Relaxed point defects in Mn5GeSi2 (Amm2)

Each is one defect in a periodic cell, named by the atoms that it adds and removes. Nearby atoms may have rearranged, and its site needn't be the most stable one. Unless it was free, the lattice is the bulk crystal's, which may come from another functional.

One interstitial P atom (Ge8Mn40PSi16, net moment 113.5 μB), relaxed in r2SCAN with the lattice free:
65
Lattice="4.9036 0 7.0546 0 -12.2199 0 0.0025 24.4397 -14.111" pbc="T T T"
Si 0.029 18.328 -13.052
Ge 0.018 8.513 -10.216
Ge 0.018 15.923 -10.216
Mn 2.468 16.86 -9.679
Mn 2.468 19.796 -9.679
Mn 1.247 10.216 -8.86
Mn 1.247 14.221 -8.86
Si 2.445 12.218 -8.097
Mn 0.013 4.672 -7.944
Mn 0.013 7.544 -7.944
Si 2.466 8.533 -7.438
Si 2.466 15.904 -7.438
Mn 4.8 12.218 -7.128
Mn 2.471 18.328 -7.096
Mn 0.036 12.218 -7.027
Ge 0.037 2.446 -6.712
Ge 0.037 9.771 -6.712
Ge 4.89 14.668 -6.705
Ge 4.89 21.988 -6.705
Mn 2.446 10.732 -6.15
Mn 2.446 13.704 -6.15
Si 0.025 6.108 -5.996
Mn 1.251 4.094 -5.31
Mn 1.251 8.122 -5.31
Mn 3.672 8.113 -5.306
Mn 3.672 16.323 -5.306
Si 2.448 6.108 -4.587
Mn 0.023 -1.46 -4.424
Mn 0.023 1.456 -4.424
Mn 4.765 10.691 -4.352
Mn 4.765 13.745 -4.352
Si 2.434 2.438 -3.898
Si 2.434 9.778 -3.898
Mn 2.417 -0.002 -3.573
Mn 4.893 6.108 -3.522
Ge 0.004 -3.681 -3.17
Ge 0.004 3.678 -3.17
Mn 2.455 4.641 -2.632
Mn 2.455 7.575 -2.632
Si 0.015 -0.002 -2.485
Si 4.855 12.218 -2.443
Mn 1.245 -2.005 -1.765
Mn 1.245 2.002 -1.765
Mn 3.668 2.042 -1.784
Mn 3.668 10.174 -1.784
Si 2.511 -0.002 -1.075
Mn 0.002 -7.546 -0.896
Mn 0.002 -4.677 -0.896
Si 2.453 -3.712 -0.393
Si 2.453 3.709 -0.393
Mn 2.475 6.108 -0.036
Mn 2.573 -1.588 0.835
Mn 2.573 1.585 0.835
Mn 1.249 -8.147 1.743
Mn 1.249 -4.076 1.743
Mn 3.672 -4.111 1.738
Mn 3.672 4.108 1.738
P 1.244 -0.002 1.752
Si 2.439 -6.112 2.47
Si 2.478 -9.774 3.15
Si 2.478 -2.449 3.15
Mn 4.899 -6.112 3.535
Mn 2.578 -0.002 3.577
Mn 3.668 -10.213 5.271
Mn 3.668 -2.01 5.271
